Relaxed structures from a DFT study of these cases:
- a Si dangling bond (backed by three Si, a centre of the Pb family) with added OH near the interface of SiO2 on Si(001) (model 3)
- a Si dangling bond (backed by three Si, a centre of the Pb family) near the interface of SiO2 on Si(001) (model 3)

They can include metastable forms and reference structures, such as a clean host or a free molecule. Learned potentials proposed many of the starting structures, and made any amorphous part.

A periodic cell (H6O70Si133), relaxed in HSE06:
209
Lattice="10.8886 0 0 0 10.8886 0 0.5359 0.1607 30.0152" pbc="T T T"
O 2.828 8.18 0.174
O 8.322 2.706 0.266
Si 4.412 4.116 0.633
Si 1.674 7.091 0.623
Si 3.944 9.304 0.645
Si 1.3 1.267 0.719
Si 7.253 1.562 0.781
Si 9.442 3.768 0.847
Si 7.471 7.376 0.791
Si 9.158 9.102 0.757
Si 2.837 5.41 1.865
Si 2.834 0.018 1.983
Si 8.334 5.513 1.985
Si 0.103 8.201 1.979
Si 5.59 8.202 1.957
Si 5.678 2.77 2.058
Si 8.306 10.843 2.104
Si 0.054 2.601 2.177
Si 4.231 1.379 3.328
Si 1.497 4.077 3.32
Si 4.233 6.76 3.277
Si 6.985 4.161 3.405
Si 9.724 6.787 3.384
Si 1.462 9.561 3.361
Si 6.849 9.562 3.414
Si 9.636 1.263 3.526
Si 2.86 8.148 4.644
Si 2.86 2.728 4.689
Si 0.172 5.425 4.734
Si 5.564 5.465 4.733
Si 8.286 8.163 4.69
Si 5.536 0.038 4.763
Si 8.296 2.736 4.76
Si 0.149 10.845 4.824
Si 1.508 1.378 6.096
Si 6.916 1.389 6.105
Si 4.208 4.083 6.07
Si 9.684 4.076 6.097
Si 1.524 6.807 6.064
Si 6.937 6.823 6.085
Si 4.181 9.516 6.063
Si 9.632 9.491 6.108
Si 5.562 2.742 7.446
Si 2.86 5.442 7.435
Si 8.306 5.443 7.428
Si 11.019 8.137 7.427
Si 5.565 8.185 7.435
Si 2.841 10.88 7.437
Si 8.284 10.894 7.441
Si 0.141 2.724 7.465
Si 4.2 1.37 8.776
Si 9.649 1.357 8.808
Si 1.494 4.098 8.816
Si 6.942 4.09 8.794
Si 4.221 6.798 8.794
Si 9.669 6.79 8.797
Si 1.47 9.515 8.786
Si 6.916 9.551 8.808
Si 2.861 2.725 10.148
Si 2.831 8.146 10.133
Si 8.293 8.158 10.121
Si 5.546 10.931 10.149
Si 8.287 2.728 10.164
Si 5.596 5.451 10.154
Si 11.022 5.453 10.184
Si 11.002 10.867 10.151
Si 1.498 1.345 11.476
Si 6.888 1.402 11.53
Si 4.234 4.088 11.504
Si 9.647 4.095 11.525
Si 6.96 6.811 11.515
Si 4.187 9.528 11.455
Si 9.628 9.502 11.501
Si 1.497 6.812 11.559
Si 11.03 2.703 12.811
Si 5.576 8.21 12.794
Si 2.821 10.839 12.832
Si 8.219 10.85 12.809
Si 5.557 2.779 12.939
Si 2.915 5.448 12.88
Si 8.298 5.457 12.917
Si 10.976 8.162 12.901
Si 9.586 1.342 14.067
Si 4.213 1.263 14.169
Si 1.526 4.049 14.165
Si 4.273 6.902 14.201
Si 1.43 9.545 14.243
Si 6.888 9.505 14.239
Si 6.9 4.198 14.338
Si 9.66 6.796 14.321
Si 2.889 2.631 15.491
Si 8.322 2.72 15.476
Si 2.828 8.179 15.532
Si 10.846 10.892 15.504
Si 11.096 5.372 15.561
Si 8.261 8.188 15.64
Si 5.555 10.881 15.626
Si 5.755 5.83 15.69
O 4.079 3.398 16.267
Si 10.073 3.628 16.719
O 2.102 1.974 16.786
Si 7.198 1.205 16.855
Si 1.773 6.549 16.864
Si 4.033 9.609 16.927
Si 9.33 9.794 16.879
Si 0.491 1.696 16.98
Si 4.328 4.763 17.087
Si 6.966 7.13 17.277
O 2.927 5.522 17.433
O 8.261 10.946 17.389
H 2.83 0.545 17.555
O 3.049 10.539 17.853
O 6.643 2.117 18.095
H 9.758 3.974 18.116
O 1.048 7.252 18.135
O 9.943 9.024 18.196
O 5.104 4.331 18.435
Si 5.436 8.533 18.403
O 11.067 1.17 18.482
Si 10.615 7.73 18.916
Si 6.367 3.461 18.951
O 7.677 4.425 18.984
O 9.59 6.466 18.963
Si 8.035 6.012 19.161
O 6.008 9.826 19.257
O 4.817 7.512 19.54
Si 10.919 1.255 20.081
O 5.958 3.01 20.427
O 11.069 8.184 20.395
O 9.351 1.235 20.536
O 0.748 2.615 20.541
O 7.748 6.324 20.742
Si 5.675 10.391 20.744
O 0.716 10.816 20.717
O 4.667 0.758 20.818
O 3.328 2.982 20.965
Si 4.601 7.655 21.143
Si 4.759 2.313 21.249
O 1.633 4.96 21.364
Si 10.962 9.477 21.358
O 7.065 10.902 21.364
Si 1.832 3.34 21.486
O 3.073 7.256 21.474
Si 8.618 0.277 21.631
O 4.974 9.177 21.562
O 9.384 9.744 21.62
O 5.544 6.663 21.99
Si 7.04 6.102 22.189
Si 2.345 6.072 22.297
O 6.998 4.546 22.654
O 5.207 2.523 22.791
O 0.806 9.184 22.757
O 1.544 2.785 22.972
O 8.75 0.958 23.08
O 3.466 5.252 23.122
O 1.331 6.704 23.376
O 7.747 6.949 23.373
Si 6.206 3.497 23.614
H 1.964 3.191 23.733
Si 0.682 8.078 23.922
O 10.04 7.774 24.257
Si 8.089 1.206 24.521
O 7.207 2.559 24.462
O 5.333 4.359 24.669
Si 3.914 5.116 24.654
Si 8.613 7.228 24.709
O 7.184 10.804 24.943
O 1.397 8.617 25.248
O 2.74 4.207 25.312
O 4.046 6.566 25.335
O 9.313 1.439 25.547
O 8.773 5.833 25.531
O 7.968 8.37 25.667
O 5.45 8.812 25.738
Si 6.888 9.55 25.933
H 2.833 10.604 25.864
O 0.764 2.679 26.162
Si 4.543 7.649 26.429
Si 2.149 9.432 26.421
Si 2.038 3.562 26.613
Si 10.164 2.233 26.655
O 9.377 3.616 26.997
Si 8.989 5.195 27.002
O 3.249 8.398 27.052
O 3.13 2.621 27.336
O 5.319 4.131 27.429
O 6.924 10.172 27.436
O 5.389 6.813 27.539
O 1.08 9.941 27.529
O 1.624 4.766 27.596
O 10.192 6.026 27.728
O 5.368 1.431 27.768
O 7.611 5.371 27.818
O 10.364 1.184 27.881
Si 4.575 2.813 28.023
Si 6.031 5.434 28.101
Si 6.155 0.219 28.509
Si 0.588 5.513 28.577
Si 11.035 10.757 28.567
O 9.934 9.741 29.198
O 1.399 6.699 29.314
O 5.113 10.179 29.329
H 7.721 7.289 29.376
O 7.216 0.92 29.497
O 4.409 3.124 29.604
O 10.92 4.441 29.638
O 5.78 5.347 29.707
H 2.385 2.377 29.767
O 0.991 0.327 29.861
